Relaxed structures: Pm-3m CoAl(110) on Pm-3m K3OI(110)

11 cells of CoAl(110) on 3 of K3OI(110), with [1-13] along [1-11]; the film is strained by −2.5% and −2.5% in the plane and +1.0% along its normal. The learned potential PET-MAD placed the film on the substrate, for up to three pairs of terminations. DFT then relaxed up to 6 Å on each side of the interface, with the rest of the substrate held and the rest of the film rigid, and the same atoms of each slab alone.

The interface (66 Al, 66 Co, 15 I, 45 K and 15 O atoms), relaxed in r2SCAN+rVV10:
207
Lattice="5.2581 7.4361 0 -10.5163 7.4361 0 0 0 44.8" pbc="T T F"
K -2.631 5.526 6.814
K 2.627 5.526 6.814
K -2.631 12.962 6.814
K 0.001 3.362 8.377
O -2.634 3.775 8.441
O 2.624 3.775 8.441
I -5.256 7.195 8.395
I 0.002 7.195 8.395
K -5.257 10.798 8.377
K 0.001 10.798 8.377
O -2.634 11.211 8.441
I -5.256 14.631 8.395
K -7.891 9.15 10.066
K -2.633 9.15 10.066
K 2.625 9.15 10.066
K -2.632 5.486 10.365
K 2.626 5.486 10.365
K -2.632 12.922 10.365
K 0 0 12.089
I -5.258 3.718 12.089
I 0 3.718 12.089
O -7.887 7.436 12.089
K -5.258 7.436 12.089
O -2.629 7.436 12.089
K 0 7.436 12.089
O 2.629 7.436 12.089
I -5.258 11.154 12.089
K -2.629 1.859 13.948
K -7.887 5.577 13.948
K -2.629 5.577 13.948
K 2.629 5.577 13.948
K -7.887 9.295 13.948
K -2.629 9.295 13.948
I 0 0 15.807
K -5.258 3.718 15.807
O -2.629 3.718 15.807
K 0 3.718 15.807
O 2.629 3.718 15.807
I -5.258 7.436 15.807
I 0 7.436 15.807
K -5.258 11.154 15.807
O -2.629 11.154 15.807
K -2.629 1.859 17.666
K -7.887 5.577 17.666
K -2.629 5.577 17.666
K 2.629 5.577 17.666
K -7.887 9.295 17.666
K -2.629 9.295 17.666
I 0.004 3.694 19.434
I -5.258 11.121 19.434
I 0 11.122 19.43
K 0.003 0.02 19.549
O -7.886 7.438 19.473
O -2.627 7.439 19.48
O 2.633 7.442 19.474
K -5.26 7.456 19.561
K 0.006 7.456 19.567
K -2.635 5.465 21.264
K 2.644 5.482 21.286
K -2.632 12.895 21.286
K -7.888 9.226 21.568
K -2.613 9.191 21.592
K 2.63 9.23 21.582
I -5.309 7.237 23.038
I -5.243 14.757 23.016
I 0.05 7.257 23.055
O -2.632 3.812 23.161
O 2.667 3.8 23.164
O -2.646 11.202 23.168
K 0.004 3.384 23.885
K -5.247 10.683 23.858
K 0.007 10.763 23.934
K -2.643 5.781 24.679
K -7.996 5.689 24.757
K 2.77 5.719 24.758
Al 0.768 2.237 27.717
Al -3.054 2.92 27.682
Al 1.712 7.657 27.736
Al -2.099 8.334 27.715
Al -5.928 9.002 27.709
Al -1.627 11.036 27.72
Al -5.447 11.719 27.73
Al -4.976 14.406 27.712
Al 1.232 4.944 27.773
Al -2.582 5.614 27.846
Al -6.389 6.295 27.767
Co -1.387 1.226 27.934
Co -0.908 3.928 27.935
Co -4.729 4.599 27.935
Co 3.385 5.966 27.948
Co -0.437 6.634 27.938
Co -4.246 7.315 27.936
Co -8.077 7.978 27.938
Co 0.05 9.353 27.934
Co -3.779 10.023 27.928
Co -7.598 10.698 27.927
Co -3.294 12.726 27.95
Co 0.527 0.889 29.884
Al -1.145 2.578 29.857
Co 1.005 3.59 29.891
Co -2.82 4.26 29.904
Al 3.155 4.608 29.863
Co -6.644 4.944 29.895
Al -0.668 5.283 29.868
Al -4.494 5.959 29.866
Co 1.48 6.301 29.895
Al -8.317 6.638 29.868
Co -2.341 6.983 29.902
Al 3.633 7.315 29.863
Co -6.163 7.654 29.889
Al -0.19 7.992 29.857
Al -4.015 8.668 29.855
Co 1.961 9.007 29.886
Al -7.838 9.341 29.853
Co -1.865 9.68 29.886
Co -5.689 10.355 29.882
Al 0.286 10.693 29.861
Al -3.539 11.368 29.861
Co -5.212 13.061 29.889
Co -1.385 1.228 31.895
Al 0.766 2.241 31.881
Al -3.059 2.916 31.886
Co -0.907 3.93 31.896
Co -4.732 4.607 31.897
Al 1.243 4.946 31.883
Al -2.581 5.622 31.885
Co 3.393 5.961 31.896
Al -6.404 6.299 31.882
Co -0.43 6.638 31.896
Co -4.253 7.315 31.895
Al 1.721 7.652 31.881
Co -8.077 7.99 31.894
Al -2.103 8.331 31.884
Al -5.927 9.004 31.88
Co 0.048 9.341 31.894
Co -3.777 10.018 31.894
Co -7.6 10.692 31.893
Al -1.625 11.03 31.882
Al -5.45 11.707 31.879
Co -3.298 12.721 31.896
Al -4.971 14.411 31.881
Co 0.526 0.891 33.9
Al -1.147 2.581 33.915
Co 1.004 3.595 33.9
Co -2.82 4.271 33.9
Al 3.155 4.609 33.915
Co -6.644 4.947 33.9
Al -0.669 5.285 33.915
Al -4.493 5.961 33.915
Co 1.482 6.299 33.9
Al -8.317 6.637 33.915
Co -2.342 6.975 33.9
Al 3.633 7.313 33.915
Co -6.166 7.651 33.9
Al -0.191 7.989 33.915
Al -4.015 8.665 33.915
Co 1.96 9.003 33.9
Al -7.839 9.341 33.915
Co -1.864 9.679 33.9
Co -5.688 10.355 33.9
Al 0.287 10.693 33.915
Al -3.537 11.369 33.915
Co -5.21 13.059 33.9
Co -1.386 1.228 35.882
Al 0.765 2.243 35.92
Al -3.059 2.919 35.92
Co -0.908 3.932 35.882
Co -4.732 4.608 35.882
Al 1.243 4.947 35.92
Al -2.581 5.623 35.92
Co 3.394 5.96 35.882
Al -6.405 6.299 35.92
Co -0.43 6.636 35.882
Co -4.254 7.312 35.882
Al 1.721 7.651 35.92
Co -8.078 7.988 35.882
Al -2.103 8.327 35.92
Al -5.927 9.003 35.92
Co 0.048 9.34 35.882
Co -3.776 10.016 35.882
Co -7.6 10.692 35.882
Al -1.625 11.031 35.92
Al -5.449 11.707 35.92
Co -3.298 12.72 35.882
Al -4.971 14.411 35.92
Co 0.525 0.891 37.829
Co 1.003 3.595 37.829
Co -2.821 4.271 37.829
Co -6.645 4.947 37.829
Co 1.481 6.299 37.829
Co -2.343 6.975 37.829
Co -6.167 7.651 37.829
Co 1.959 9.003 37.829
Co -1.865 9.679 37.829
Co -5.689 10.355 37.829
Co -5.211 13.059 37.829
Al -1.148 2.584 38.023
Al 3.154 4.612 38.023
Al -0.67 5.288 38.023
Al -4.494 5.964 38.023
Al -8.318 6.64 38.023
Al 3.632 7.316 38.023
Al -0.192 7.992 38.023
Al -4.016 8.668 38.023
Al -7.84 9.344 38.023
Al 0.286 10.696 38.023
Al -3.538 11.372 38.023

The strained slab of Pm-3m CoAl(110) alone (66 Al and 66 Co atoms), relaxed in r2SCAN+rVV10:
132
Lattice="5.2581 7.4361 0 -10.5163 7.4361 0 0 0 24" pbc="T T F"
Al 0.768 2.241 6.809
Al -3.057 2.917 6.809
Al 1.246 4.945 6.809
Al -2.579 5.621 6.809
Al -6.403 6.297 6.809
Al 1.724 7.649 6.809
Al -2.1 8.325 6.809
Al -5.925 9.001 6.809
Al -1.622 11.03 6.809
Al -5.447 11.706 6.809
Al -4.968 14.409 6.809
Co -1.383 1.227 7.04
Co -0.905 3.931 7.04
Co -4.729 4.607 7.04
Co 3.397 5.959 7.04
Co -0.427 6.635 7.04
Co -4.252 7.311 7.04
Co -8.076 7.987 7.04
Co 0.051 9.339 7.04
Co -3.773 10.015 7.04
Co -7.598 10.691 7.04
Co -3.296 12.719 7.04
Co 0.529 0.889 8.98
Al -1.144 2.579 8.959
Co 1.007 3.593 8.98
Co -2.817 4.269 8.98
Al 3.158 4.607 8.959
Co -6.641 4.945 8.98
Al -0.666 5.283 8.959
Al -4.49 5.959 8.959
Co 1.485 6.297 8.98
Al -8.315 6.635 8.959
Co -2.339 6.973 8.98
Al 3.636 7.311 8.959
Co -6.163 7.649 8.98
Al -0.188 7.987 8.959
Al -4.012 8.663 8.959
Co 1.963 9.001 8.98
Al -7.836 9.339 8.959
Co -1.861 9.677 8.98
Co -5.685 10.353 8.98
Al 0.29 10.691 8.959
Al -3.534 11.367 8.959
Co -5.207 13.057 8.98
Co -1.383 1.227 10.989
Al 0.768 2.241 10.973
Al -3.056 2.917 10.973
Co -0.905 3.931 10.989
Co -4.729 4.607 10.989
Al 1.246 4.945 10.973
Al -2.578 5.621 10.973
Co 3.397 5.959 10.989
Al -6.402 6.297 10.973
Co -0.427 6.635 10.989
Co -4.251 7.311 10.989
Al 1.724 7.649 10.973
Co -8.076 7.987 10.989
Al -2.1 8.325 10.973
Al -5.924 9.001 10.973
Co 0.051 9.339 10.989
Co -3.773 10.015 10.989
Co -7.598 10.691 10.989
Al -1.622 11.029 10.973
Al -5.446 11.705 10.973
Co -3.295 12.719 10.989
Al -4.968 14.409 10.973
Co 0.529 0.889 12.993
Al -1.145 2.579 13.008
Co 1.007 3.593 12.993
Co -2.817 4.269 12.993
Al 3.158 4.607 13.008
Co -6.641 4.945 12.993
Al -0.666 5.283 13.008
Al -4.491 5.959 13.008
Co 1.485 6.297 12.993
Al -8.315 6.635 13.008
Co -2.339 6.973 12.993
Al 3.636 7.311 13.008
Co -6.163 7.649 12.993
Al -0.189 7.987 13.008
Al -4.013 8.663 13.008
Co 1.963 9.001 12.993
Al -7.837 9.339 13.008
Co -1.861 9.677 12.993
Co -5.685 10.353 12.993
Al 0.289 10.691 13.008
Al -3.535 11.367 13.008
Co -5.207 13.057 12.993
Co -1.383 1.227 14.975
Al 0.767 2.241 15.013
Al -3.057 2.917 15.013
Co -0.905 3.931 14.975
Co -4.729 4.607 14.975
Al 1.246 4.946 15.013
Al -2.579 5.622 15.013
Co 3.397 5.959 14.975
Al -6.403 6.298 15.013
Co -0.427 6.635 14.975
Co -4.251 7.311 14.975
Al 1.724 7.649 15.013
Co -8.075 7.987 14.975
Al -2.101 8.325 15.013
Al -5.925 9.002 15.013
Co 0.051 9.339 14.975
Co -3.773 10.015 14.975
Co -7.598 10.691 14.975
Al -1.623 11.03 15.013
Al -5.447 11.706 15.013
Co -3.295 12.719 14.975
Al -4.969 14.41 15.013
Co 0.527 0.889 16.922
Co 1.005 3.594 16.922
Co -2.819 4.269 16.922
Co -6.643 4.946 16.922
Co 1.483 6.298 16.922
Co -2.341 6.973 16.922
Co -6.165 7.649 16.922
Co 1.961 9.002 16.922
Co -1.863 9.678 16.922
Co -5.687 10.354 16.922
Co -5.209 13.058 16.922
Al -1.145 2.582 17.116
Al 3.157 4.61 17.116
Al -0.667 5.286 17.116
Al -4.492 5.962 17.116
Al -8.316 6.638 17.116
Al 3.635 7.314 17.116
Al -0.189 7.99 17.116
Al -4.013 8.666 17.116
Al -7.838 9.342 17.116
Al 0.289 10.694 17.116
Al -3.535 11.37 17.116
